Relaxed structures from a DFT study of the reaction Al (adatom) + Ge (top layer) → Al (top layer) + Ge (adatom) (an adatom's exchange into the top layer) on clean Ge(001)-2×1

They can include metastable forms and reference structures, such as a clean host or a free molecule. Learned potentials proposed many of the starting structures, and made any amorphous part.

A slab (AlGe112H32, net moment 1 μB), relaxed in r2SCAN+rVV10 with the first 64 atoms held:
145
Lattice="16.001 0 0 0 16.001 0 0 0 25" pbc="T T F"
H 2 0.829 6
H 6 0.829 6
H 10.001 0.829 6
H 14.001 0.829 6
H 2 3.171 6
H 6 3.171 6
H 10.001 3.171 6
H 14.001 3.171 6
H 2 4.829 6
H 6 4.829 6
H 10.001 4.829 6
H 14.001 4.829 6
H 2 7.171 6
H 6 7.171 6
H 10.001 7.171 6
H 14.001 7.171 6
H 2 8.83 6
H 6 8.83 6
H 10.001 8.83 6
H 14.001 8.83 6
H 2 11.172 6
H 6 11.172 6
H 10.001 11.172 6
H 14.001 11.172 6
H 2 12.83 6
H 6 12.83 6
H 10.001 12.83 6
H 14.001 12.83 6
H 2 15.172 6
H 6 15.172 6
H 10.001 15.172 6
H 14.001 15.172 6
Ge 2 2 7
Ge 6 2 7
Ge 10.001 2 7
Ge 14.001 2 7
Ge 2 6 7
Ge 6 6 7
Ge 10.001 6 7
Ge 14.001 6 7
Ge 2 10.001 7
Ge 6 10.001 7
Ge 10.001 10.001 7
Ge 14.001 10.001 7
Ge 2 14.001 7
Ge 6 14.001 7
Ge 10.001 14.001 7
Ge 14.001 14.001 7
Ge 0 2 8.414
Ge 4 2 8.414
Ge 8.001 2 8.414
Ge 12.001 2 8.414
Ge 0 6 8.414
Ge 4 6 8.414
Ge 8.001 6 8.414
Ge 12.001 6 8.414
Ge 0 10.001 8.414
Ge 4 10.001 8.414
Ge 8.001 10.001 8.414
Ge 12.001 10.001 8.414
Ge 0 14.001 8.414
Ge 4 14.001 8.414
Ge 8.001 14.001 8.414
Ge 12.001 14.001 8.414
Ge 4.057 0 9.824
Ge 7.983 0 9.822
Ge 12.048 0.003 9.833
Ge 15.978 0.001 9.826
Ge 4.011 3.996 9.818
Ge 7.962 4.002 9.825
Ge 12.034 3.991 9.813
Ge 15.941 3.999 9.824
Ge 4.055 8.006 9.815
Ge 7.99 8.004 9.819
Ge 12.067 8.007 9.817
Ge 15.987 8.001 9.825
Ge 4.016 11.998 9.832
Ge 7.943 11.999 9.831
Ge 12.005 11.998 9.831
Ge 15.933 12 9.825
Ge 1.971 3.999 11.146
Ge 10.005 3.988 11.138
Ge 2.032 8.002 11.144
Ge 10.035 8.025 11.131
Ge 1.964 11.999 11.145
Ge 2.025 15.999 11.143
Ge 10.011 0.007 11.163
Ge 9.966 11.986 11.173
Ge 14.02 0 11.336
Ge 5.978 3.994 11.304
Ge 13.978 3.995 11.334
Ge 6.02 8.022 11.306
Ge 14.031 8.003 11.328
Ge 5.978 11.994 11.341
Ge 13.965 11.996 11.331
Ge 6.028 15.992 11.328
Ge 1.991 1.997 12.534
Ge 2.013 6.001 12.533
Ge 10.148 6.008 12.457
Ge 1.99 9.999 12.538
Ge 1.995 14 12.534
Ge 10.002 14.003 12.541
Ge 10.008 2.014 12.556
Ge 9.97 9.985 12.572
Ge 5.967 6.007 12.728
Ge 5.97 2.003 12.778
Ge 13.983 1.995 12.804
Ge 14.009 6.002 12.786
Ge 6.003 9.993 12.813
Ge 13.977 9.997 12.794
Ge 5.998 13.998 12.801
Ge 13.993 13.997 12.793
Ge 8.159 6.018 13.839
Ge 3.899 1.869 14.132
Ge 11.883 1.898 14.134
Ge 8.055 2.019 14.129
Ge 0.078 2.129 14.128
Ge 0.095 5.875 14.119
Ge 3.924 6.137 14.136
Ge 11.941 6.148 14.132
Ge 11.895 9.836 14.146
Ge 3.906 9.873 14.13
Ge 0.07 10.129 14.129
Ge 8.088 13.844 14.137
Ge 0.081 13.871 14.128
Ge 3.906 14.13 14.13
Ge 11.909 14.114 14.138
Ge 8.09 10.096 14.167
Ge 0.98 -0.001 14.916
Ge 3.017 4.006 14.914
Ge 0.982 8.004 14.918
Ge 3.005 12 14.917
Ge 11.001 11.975 14.908
Ge 9.042 15.937 14.963
Ge 8.854 7.975 15.216
Ge 11.359 4.036 15.254
Ge 8.825 4.075 15.269
Ge 11.426 0.002 15.742
Ge 0.626 4.005 15.735
Ge 3.379 8.008 15.747
Ge 0.615 11.999 15.741
Ge 3.372 15.999 15.747
Ge 11.42 7.965 15.79
Ge 8.625 11.983 15.751
Al 8.196 6.053 16.673

A slab (AlGe112H32, net moment 1 μB), relaxed in r2SCAN+rVV10 with the first 64 atoms held:
145
Lattice="16.001 0 0 0 16.001 0 0 0 25" pbc="T T F"
H 2 0.829 6
H 6 0.829 6
H 10.001 0.829 6
H 14.001 0.829 6
H 2 3.171 6
H 6 3.171 6
H 10.001 3.171 6
H 14.001 3.171 6
H 2 4.829 6
H 6 4.829 6
H 10.001 4.829 6
H 14.001 4.829 6
H 2 7.171 6
H 6 7.171 6
H 10.001 7.171 6
H 14.001 7.171 6
H 2 8.83 6
H 6 8.83 6
H 10.001 8.83 6
H 14.001 8.83 6
H 2 11.172 6
H 6 11.172 6
H 10.001 11.172 6
H 14.001 11.172 6
H 2 12.83 6
H 6 12.83 6
H 10.001 12.83 6
H 14.001 12.83 6
H 2 15.172 6
H 6 15.172 6
H 10.001 15.172 6
H 14.001 15.172 6
Ge 2 2 7
Ge 6 2 7
Ge 10.001 2 7
Ge 14.001 2 7
Ge 2 6 7
Ge 6 6 7
Ge 10.001 6 7
Ge 14.001 6 7
Ge 2 10.001 7
Ge 6 10.001 7
Ge 10.001 10.001 7
Ge 14.001 10.001 7
Ge 2 14.001 7
Ge 6 14.001 7
Ge 10.001 14.001 7
Ge 14.001 14.001 7
Ge 0 2 8.414
Ge 4 2 8.414
Ge 8.001 2 8.414
Ge 12.001 2 8.414
Ge 0 6 8.414
Ge 4 6 8.414
Ge 8.001 6 8.414
Ge 12.001 6 8.414
Ge 0 10.001 8.414
Ge 4 10.001 8.414
Ge 8.001 10.001 8.414
Ge 12.001 10.001 8.414
Ge 0 14.001 8.414
Ge 4 14.001 8.414
Ge 8.001 14.001 8.414
Ge 12.001 14.001 8.414
Ge 4.023 0 9.826
Ge 7.954 0.004 9.833
Ge 12.019 0 9.823
Ge 15.944 0 9.824
Ge 4.06 3.999 9.824
Ge 7.966 3.992 9.812
Ge 12.039 4.001 9.825
Ge 15.989 3.997 9.819
Ge 4.014 8.001 9.825
Ge 7.934 8.008 9.817
Ge 12.012 8.003 9.819
Ge 15.946 8.006 9.815
Ge 4.068 12 9.824
Ge 7.996 11.999 9.832
Ge 12.057 11.998 9.831
Ge 15.985 11.999 9.832
Ge 2.029 4 11.146
Ge 9.995 3.988 11.137
Ge 1.968 8.002 11.143
Ge 9.966 8.024 11.131
Ge 2.036 12 11.145
Ge 1.975 15.999 11.144
Ge 9.991 0.006 11.163
Ge 10.035 11.987 11.174
Ge 5.982 0 11.336
Ge 6.023 3.994 11.334
Ge 14.022 3.995 11.305
Ge 5.97 8.004 11.327
Ge 13.981 8.022 11.306
Ge 6.036 11.996 11.331
Ge 14.023 11.994 11.342
Ge 13.973 15.992 11.328
Ge 2.01 1.998 12.532
Ge 1.987 6.001 12.534
Ge 9.853 6.007 12.459
Ge 2.009 9.999 12.537
Ge 2.005 14 12.536
Ge 9.999 14.003 12.545
Ge 9.993 2.015 12.553
Ge 10.031 9.984 12.57
Ge 14.034 6.007 12.727
Ge 6.018 1.996 12.805
Ge 14.032 2.003 12.779
Ge 5.993 6.002 12.783
Ge 6.024 9.997 12.795
Ge 13.997 9.992 12.815
Ge 6.008 13.997 12.791
Ge 14.003 13.999 12.8
Ge 11.843 6.024 13.84
Ge 0.102 1.864 14.132
Ge 8.119 1.898 14.133
Ge 11.945 2.021 14.127
Ge 3.922 2.133 14.129
Ge 3.906 5.877 14.118
Ge 0.076 6.132 14.136
Ge 8.06 6.146 14.131
Ge 8.108 9.836 14.145
Ge 0.094 9.869 14.129
Ge 3.929 10.132 14.128
Ge 11.914 13.847 14.139
Ge 3.92 13.874 14.128
Ge 0.093 14.126 14.131
Ge 8.09 14.113 14.14
Ge 11.909 10.098 14.168
Ge 3.022 0.002 14.917
Ge 0.985 4.001 14.913
Ge 3.018 8.007 14.917
Ge 0.995 11.997 14.917
Ge 8.998 11.975 14.909
Ge 10.959 15.939 14.964
Ge 11.145 7.977 15.219
Ge 8.646 4.034 15.254
Ge 11.178 4.078 15.267
Ge 8.574 0.003 15.741
Ge 3.375 4.009 15.736
Ge 0.622 8.004 15.747
Ge 3.385 12.002 15.741
Ge 0.629 15.994 15.748
Ge 8.578 7.963 15.788
Ge 11.375 11.985 15.752
Al 11.799 6.055 16.676

A slab (AlGe112H32, net moment 1 μB), relaxed in r2SCAN+rVV10 with the first 64 atoms held:
145
Lattice="16.001 0 0 0 16.001 0 0 0 25" pbc="T T F"
H 2 0.829 6
H 6 0.829 6
H 10.001 0.829 6
H 14.001 0.829 6
H 2 3.171 6
H 6 3.171 6
H 10.001 3.171 6
H 14.001 3.171 6
H 2 4.829 6
H 6 4.829 6
H 10.001 4.829 6
H 14.001 4.829 6
H 2 7.171 6
H 6 7.171 6
H 10.001 7.171 6
H 14.001 7.171 6
H 2 8.83 6
H 6 8.83 6
H 10.001 8.83 6
H 14.001 8.83 6
H 2 11.172 6
H 6 11.172 6
H 10.001 11.172 6
H 14.001 11.172 6
H 2 12.83 6
H 6 12.83 6
H 10.001 12.83 6
H 14.001 12.83 6
H 2 15.172 6
H 6 15.172 6
H 10.001 15.172 6
H 14.001 15.172 6
Ge 2 2 7
Ge 6 2 7
Ge 10.001 2 7
Ge 14.001 2 7
Ge 2 6 7
Ge 6 6 7
Ge 10.001 6 7
Ge 14.001 6 7
Ge 2 10.001 7
Ge 6 10.001 7
Ge 10.001 10.001 7
Ge 14.001 10.001 7
Ge 2 14.001 7
Ge 6 14.001 7
Ge 10.001 14.001 7
Ge 14.001 14.001 7
Ge 0 2 8.414
Ge 4 2 8.414
Ge 8.001 2 8.414
Ge 12.001 2 8.414
Ge 0 6 8.414
Ge 4 6 8.414
Ge 8.001 6 8.414
Ge 12.001 6 8.414
Ge 0 10.001 8.414
Ge 4 10.001 8.414
Ge 8.001 10.001 8.414
Ge 12.001 10.001 8.414
Ge 0 14.001 8.414
Ge 4 14.001 8.414
Ge 8.001 14.001 8.414
Ge 12.001 14.001 8.414
Ge 4.035 0.003 9.816
Ge 7.999 0.005 9.812
Ge 4.011 4 9.822
Ge 7.941 4 9.822
Ge 12.02 4 9.831
Ge 15.937 4 9.824
Ge 4.035 7.997 9.816
Ge 7.999 7.996 9.812
Ge 12.069 8.005 9.837
Ge 15.978 8.005 9.837
Ge 4.006 12.001 9.815
Ge 7.952 12.001 9.812
Ge 12.035 12.001 9.825
Ge 15.937 12.001 9.829
Ge 12.069 15.997 9.837
Ge 15.979 15.997 9.837
Ge 1.969 3.999 11.143
Ge 9.97 4.001 11.147
Ge 1.967 11.999 11.144
Ge 9.987 12.001 11.128
Ge 2.016 8.015 11.168
Ge 10.031 8.007 11.154
Ge 2.017 15.985 11.169
Ge 10.032 15.997 11.154
Ge 6.024 0.044 11.268
Ge 5.972 4 11.318
Ge 13.978 4 11.345
Ge 6.024 7.955 11.267
Ge 5.978 12 11.289
Ge 14.03 8.022 11.371
Ge 13.98 12 11.362
Ge 14.029 15.979 11.371
Ge 2.002 2.003 12.535
Ge 10.01 2 12.54
Ge 2.002 5.996 12.531
Ge 10.01 6.003 12.537
Ge 10.04 10.022 12.523
Ge 10.039 13.982 12.521
Ge 2.023 10.021 12.552
Ge 2.021 13.977 12.55
Ge 5.975 9.954 12.679
Ge 5.973 14.046 12.681
Ge 6 2.006 12.774
Ge 14.02 1.996 12.811
Ge 6.001 5.994 12.776
Ge 14.02 6.004 12.813
Ge 14.014 10.029 12.87
Ge 14.012 13.971 12.871
Ge 8.044 10.029 13.991
Ge 8.043 13.974 13.991
Ge 3.924 1.873 14.117
Ge 11.922 1.873 14.14
Ge 8.081 2.144 14.119
Ge 8.083 5.857 14.118
Ge 3.923 6.128 14.115
Ge 11.92 6.129 14.138
Ge 3.946 9.896 14.054
Ge 3.944 14.105 14.055
Ge 0.112 2.123 14.154
Ge 0.114 5.877 14.151
Ge 11.854 9.941 14.183
Ge 0.151 10.176 14.206
Ge 0.15 13.825 14.204
Ge 11.851 14.062 14.181
Ge 9.001 0.034 14.909
Ge 3.032 4 14.921
Ge 11.014 4.001 14.92
Ge 1.049 8.014 14.904
Ge 9.002 7.968 14.91
Ge 1.046 15.988 14.904
Ge 3.552 12 15.324
Ge 8.48 12.002 15.448
Ge 11.197 12.001 15.466
Ge 8.616 4 15.74
Ge 3.442 8.032 15.686
Ge 11.372 8.009 15.734
Ge 3.44 15.97 15.687
Ge 11.371 15.992 15.734
Ge 0.646 4.001 15.76
Ge 0.836 12.001 15.877
Al 5.981 11.998 16.002

A slab (AlGe112H32, net moment 1 μB), relaxed in r2SCAN+rVV10 with the first 64 atoms held:
145
Lattice="16.001 0 0 0 16.001 0 0 0 25" pbc="T T F"
H 2 0.829 6
H 6 0.829 6
H 10.001 0.829 6
H 14.001 0.829 6
H 2 3.171 6
H 6 3.171 6
H 10.001 3.171 6
H 14.001 3.171 6
H 2 4.829 6
H 6 4.829 6
H 10.001 4.829 6
H 14.001 4.829 6
H 2 7.171 6
H 6 7.171 6
H 10.001 7.171 6
H 14.001 7.171 6
H 2 8.83 6
H 6 8.83 6
H 10.001 8.83 6
H 14.001 8.83 6
H 2 11.172 6
H 6 11.172 6
H 10.001 11.172 6
H 14.001 11.172 6
H 2 12.83 6
H 6 12.83 6
H 10.001 12.83 6
H 14.001 12.83 6
H 2 15.172 6
H 6 15.172 6
H 10.001 15.172 6
H 14.001 15.172 6
Ge 2 2 7
Ge 6 2 7
Ge 10.001 2 7
Ge 14.001 2 7
Ge 2 6 7
Ge 6 6 7
Ge 10.001 6 7
Ge 14.001 6 7
Ge 2 10.001 7
Ge 6 10.001 7
Ge 10.001 10.001 7
Ge 14.001 10.001 7
Ge 2 14.001 7
Ge 6 14.001 7
Ge 10.001 14.001 7
Ge 14.001 14.001 7
Ge 0 2 8.414
Ge 4 2 8.414
Ge 8.001 2 8.414
Ge 12.001 2 8.414
Ge 0 6 8.414
Ge 4 6 8.414
Ge 8.001 6 8.414
Ge 12.001 6 8.414
Ge 0 10.001 8.414
Ge 4 10.001 8.414
Ge 8.001 10.001 8.414
Ge 12.001 10.001 8.414
Ge 0 14.001 8.414
Ge 4 14.001 8.414
Ge 8.001 14.001 8.414
Ge 12.001 14.001 8.414
Ge 4.002 0.005 9.812
Ge 7.966 0.003 9.816
Ge 4.06 4 9.822
Ge 7.99 4.001 9.822
Ge 12.064 4 9.825
Ge 15.982 4.001 9.831
Ge 4.002 7.995 9.812
Ge 7.966 7.998 9.816
Ge 12.023 8.005 9.837
Ge 15.933 8.005 9.837
Ge 4.05 12.001 9.812
Ge 7.995 12.001 9.815
Ge 12.065 12.001 9.829
Ge 15.967 12.001 9.825
Ge 12.024 15.996 9.837
Ge 15.933 15.997 9.837
Ge 2.031 4 11.147
Ge 10.032 4.001 11.143
Ge 2.014 12.001 11.127
Ge 10.034 12.003 11.145
Ge 1.969 8.003 11.154
Ge 9.984 8.016 11.169
Ge 1.97 15.996 11.154
Ge 9.985 15.987 11.168
Ge 5.977 0.045 11.268
Ge 6.029 4.001 11.318
Ge 14.024 4.001 11.344
Ge 5.977 7.957 11.268
Ge 6.024 12.001 11.289
Ge 13.973 8.022 11.372
Ge 14.022 12.002 11.361
Ge 13.972 15.98 11.371
Ge 1.991 1.999 12.538
Ge 9.999 2.004 12.531
Ge 1.991 5.999 12.541
Ge 9.999 5.997 12.535
Ge 1.963 10.019 12.52
Ge 1.962 13.981 12.522
Ge 9.981 10.025 12.551
Ge 9.979 13.98 12.552
Ge 6.029 9.956 12.681
Ge 6.028 14.047 12.679
Ge 6 2.007 12.776
Ge 13.983 1.997 12.813
Ge 6 5.994 12.775
Ge 13.983 6.004 12.812
Ge 13.99 10.03 12.871
Ge 13.987 13.973 12.87
Ge 3.958 10.026 13.99
Ge 3.958 13.973 13.991
Ge 0.081 1.872 14.139
Ge 8.078 1.873 14.115
Ge 3.918 2.144 14.119
Ge 3.92 5.856 14.119
Ge 0.079 6.126 14.141
Ge 8.077 6.128 14.117
Ge 8.058 9.895 14.055
Ge 8.056 14.106 14.055
Ge 11.887 2.123 14.151
Ge 11.89 5.877 14.153
Ge 0.15 9.935 14.179
Ge 11.851 10.176 14.206
Ge 11.85 13.825 14.207
Ge 0.147 14.065 14.18
Ge 2.999 0.033 14.909
Ge 0.988 4 14.922
Ge 8.969 4 14.921
Ge 3 7.966 14.908
Ge 10.956 8.014 14.905
Ge 10.953 15.988 14.904
Ge 8.451 12.001 15.323
Ge 3.522 11.999 15.447
Ge 0.809 12.001 15.453
Ge 3.386 4 15.741
Ge 0.631 8.008 15.734
Ge 8.562 8.031 15.687
Ge 0.63 15.993 15.735
Ge 8.56 15.97 15.686
Ge 11.355 4 15.76
Ge 11.166 12 15.88
Al 6.021 12.003 16.004

A slab (AlGe112H32, net moment 1 μB), relaxed in r2SCAN+rVV10 with the first 64 atoms held:
145
Lattice="16.001 0 0 0 16.001 0 0 0 25" pbc="T T F"
H 2 0.829 6
H 6 0.829 6
H 10.001 0.829 6
H 14.001 0.829 6
H 2 3.171 6
H 6 3.171 6
H 10.001 3.171 6
H 14.001 3.171 6
H 2 4.829 6
H 6 4.829 6
H 10.001 4.829 6
H 14.001 4.829 6
H 2 7.171 6
H 6 7.171 6
H 10.001 7.171 6
H 14.001 7.171 6
H 2 8.83 6
H 6 8.83 6
H 10.001 8.83 6
H 14.001 8.83 6
H 2 11.172 6
H 6 11.172 6
H 10.001 11.172 6
H 14.001 11.172 6
H 2 12.83 6
H 6 12.83 6
H 10.001 12.83 6
H 14.001 12.83 6
H 2 15.172 6
H 6 15.172 6
H 10.001 15.172 6
H 14.001 15.172 6
Ge 2 2 7
Ge 6 2 7
Ge 10.001 2 7
Ge 14.001 2 7
Ge 2 6 7
Ge 6 6 7
Ge 10.001 6 7
Ge 14.001 6 7
Ge 2 10.001 7
Ge 6 10.001 7
Ge 10.001 10.001 7
Ge 14.001 10.001 7
Ge 2 14.001 7
Ge 6 14.001 7
Ge 10.001 14.001 7
Ge 14.001 14.001 7
Ge 0 2 8.414
Ge 4 2 8.414
Ge 8.001 2 8.414
Ge 12.001 2 8.414
Ge 0 6 8.414
Ge 4 6 8.414
Ge 8.001 6 8.414
Ge 12.001 6 8.414
Ge 0 10.001 8.414
Ge 4 10.001 8.414
Ge 8.001 10.001 8.414
Ge 12.001 10.001 8.414
Ge 0 14.001 8.414
Ge 4 14.001 8.414
Ge 8.001 14.001 8.414
Ge 12.001 14.001 8.414
Ge 4.062 0 9.823
Ge 7.981 0 9.83
Ge 12.064 0 9.823
Ge 15.99 0.001 9.822
Ge 4.011 4 9.826
Ge 7.936 4.004 9.833
Ge 12.01 4.001 9.825
Ge 15.96 3.998 9.82
Ge 4.061 8.001 9.819
Ge 7.972 8.001 9.825
Ge 12.064 8 9.817
Ge 15.991 8.001 9.816
Ge 4.013 12.001 9.826
Ge 7.937 11.996 9.833
Ge 12.011 11.999 9.825
Ge 15.961 12.003 9.82
Ge 2.031 0.001 11.143
Ge 2.033 8.002 11.135
Ge 10.024 7.999 11.127
Ge 10.032 15.999 11.143
Ge 1.98 4.013 11.167
Ge 9.969 4.007 11.162
Ge 1.981 11.989 11.166
Ge 9.969 11.989 11.163
Ge 6.022 0 11.34
Ge 14.032 0.001 11.323
Ge 5.964 4.002 11.338
Ge 13.985 3.975 11.298
Ge 6.018 8.001 11.34
Ge 14.031 8.001 11.312
Ge 5.964 11.999 11.338
Ge 13.985 12.028 11.297
Ge 1.997 1.997 12.536
Ge 9.995 1.997 12.542
Ge 1.977 6.025 12.537
Ge 9.993 6.029 12.546
Ge 1.976 9.979 12.539
Ge 9.993 9.967 12.549
Ge 1.998 14.006 12.532
Ge 9.996 13.999 12.539
Ge 14.033 5.973 12.736
Ge 14.032 10.029 12.733
Ge 5.98 2.003 12.802
Ge 14.006 1.996 12.782
Ge 5.958 6.005 12.808
Ge 5.958 9.997 12.807
Ge 5.981 13.999 12.804
Ge 14.007 14.007 12.783
Ge 3.892 1.875 14.148
Ge 11.922 1.866 14.123
Ge 0.082 2.131 14.127
Ge 8.076 2.125 14.132
Ge 0.099 5.946 14.095
Ge 8.074 5.888 14.138
Ge 11.965 6.096 14.072
Ge 11.967 9.907 14.072
Ge 0.097 10.054 14.095
Ge 8.071 10.115 14.142
Ge 0.085 13.869 14.124
Ge 8.079 13.877 14.13
Ge 3.89 14.126 14.146
Ge 11.921 14.139 14.123
Ge 3.864 6.157 14.162
Ge 3.865 9.843 14.164
Ge 0.976 0 14.924
Ge 8.984 0.001 14.919
Ge 2.963 4.01 14.902
Ge 11.021 3.993 14.905
Ge 2.961 11.991 14.901
Ge 11.023 12.011 14.905
Ge 8.939 8.002 15.038
Ge 0.725 8.001 15.436
Ge 11.38 0.002 15.743
Ge 0.578 4.04 15.693
Ge 8.636 4.003 15.728
Ge 11.611 8.001 15.689
Al 14.294 8.002 15.733
Ge 0.577 11.961 15.692
Ge 8.637 12 15.729
Ge 3.365 0 15.758
Ge 3.359 8 15.842

A slab (AlGe112H32, net moment 1 μB), relaxed in r2SCAN+rVV10 with the first 64 atoms held:
145
Lattice="16.001 0 0 0 16.001 0 0 0 25" pbc="T T F"
H 2 0.829 6
H 6 0.829 6
H 10.001 0.829 6
H 14.001 0.829 6
H 2 3.171 6
H 6 3.171 6
H 10.001 3.171 6
H 14.001 3.171 6
H 2 4.829 6
H 6 4.829 6
H 10.001 4.829 6
H 14.001 4.829 6
H 2 7.171 6
H 6 7.171 6
H 10.001 7.171 6
H 14.001 7.171 6
H 2 8.83 6
H 6 8.83 6
H 10.001 8.83 6
H 14.001 8.83 6
H 2 11.172 6
H 6 11.172 6
H 10.001 11.172 6
H 14.001 11.172 6
H 2 12.83 6
H 6 12.83 6
H 10.001 12.83 6
H 14.001 12.83 6
H 2 15.172 6
H 6 15.172 6
H 10.001 15.172 6
H 14.001 15.172 6
Ge 2 2 7
Ge 6 2 7
Ge 10.001 2 7
Ge 14.001 2 7
Ge 2 6 7
Ge 6 6 7
Ge 10.001 6 7
Ge 14.001 6 7
Ge 2 10.001 7
Ge 6 10.001 7
Ge 10.001 10.001 7
Ge 14.001 10.001 7
Ge 2 14.001 7
Ge 6 14.001 7
Ge 10.001 14.001 7
Ge 14.001 14.001 7
Ge 0 2 8.414
Ge 4 2 8.414
Ge 8.001 2 8.414
Ge 12.001 2 8.414
Ge 0 6 8.414
Ge 4 6 8.414
Ge 8.001 6 8.414
Ge 12.001 6 8.414
Ge 0 10.001 8.414
Ge 4 10.001 8.414
Ge 8.001 10.001 8.414
Ge 12.001 10.001 8.414
Ge 0 14.001 8.414
Ge 4 14.001 8.414
Ge 8.001 14.001 8.414
Ge 12.001 14.001 8.414
Ge 4.06 -0.001 9.823
Ge 15.984 0.002 9.824
Ge 4.01 4 9.825
Ge 7.946 4.005 9.834
Ge 12.011 4.003 9.83
Ge 15.931 4.003 9.828
Ge 4.064 7.998 9.821
Ge 7.987 7.997 9.824
Ge 12.061 7.993 9.822
Ge 15.994 7.996 9.82
Ge 4.015 12.004 9.819
Ge 7.946 12.003 9.823
Ge 12.024 12.008 9.816
Ge 15.949 12.005 9.816
Ge 7.985 15.996 9.831
Ge 12.052 15.996 9.834
Ge 2.029 0.005 11.143
Ge 1.963 4.001 11.147
Ge 2.035 8.001 11.144
Ge 10.031 7.972 11.144
Ge 1.974 12.001 11.144
Ge 9.985 12.004 11.134
Ge 9.977 4.013 11.171
Ge 10.02 15.986 11.172
Ge 6.027 0 11.332
Ge 14.026 0.011 11.331
Ge 5.968 4 11.328
Ge 13.961 4.012 11.341
Ge 6.027 7.996 11.327
Ge 14.036 7.987 11.313
Ge 5.971 12.009 11.317
Ge 13.985 12.017 11.31
Ge 1.994 2.001 12.538
Ge 9.993 1.997 12.542
Ge 1.992 6.002 12.535
Ge 2.013 10.002 12.534
Ge 10.033 9.993 12.469
Ge 1.997 14.003 12.527
Ge 9.977 6.015 12.594
Ge 9.987 13.966 12.579
Ge 14.046 10.003 12.731
Ge 5.994 1.999 12.789
Ge 13.988 2.01 12.798
Ge 5.991 5.994 12.795
Ge 13.98 6.014 12.816
Ge 5.989 10.013 12.761
Ge 5.983 13.998 12.796
Ge 14.009 14.01 12.784
Ge 11.966 9.882 14.021
Ge 8.127 9.984 13.984
Ge 3.909 1.875 14.13
Ge 11.897 1.9 14.136
Ge 0.078 2.132 14.133
Ge 8.077 2.124 14.127
Ge 8.073 5.848 14.138
Ge 0.08 5.872 14.133
Ge 3.906 6.131 14.127
Ge 3.925 9.874 14.131
Ge 0.095 10.127 14.118
Ge 0.09 13.874 14.122
Ge 3.899 14.134 14.129
Ge 11.931 14.158 14.138
Ge 11.891 6.143 14.198
Ge 8.059 13.909 14.177
Ge 0.982 0.004 14.915
Ge 8.995 0.019 14.936
Ge 3.009 4.004 14.916
Ge 10.965 4.015 14.939
Ge 0.987 7.999 14.915
Ge 3.011 11.999 14.913
Ge 11.126 11.984 14.85
Ge 8.582 7.956 15.285
Ge 8.726 11.852 15.563
Ge 3.372 0.004 15.743
Ge 0.623 4.001 15.745
Ge 8.582 3.983 15.746
Ge 3.381 8.002 15.743
Ge 11.281 8.136 15.652
Ge 0.617 12 15.733
Ge 11.381 0.024 15.75
Al 9.425 9.596 16.891
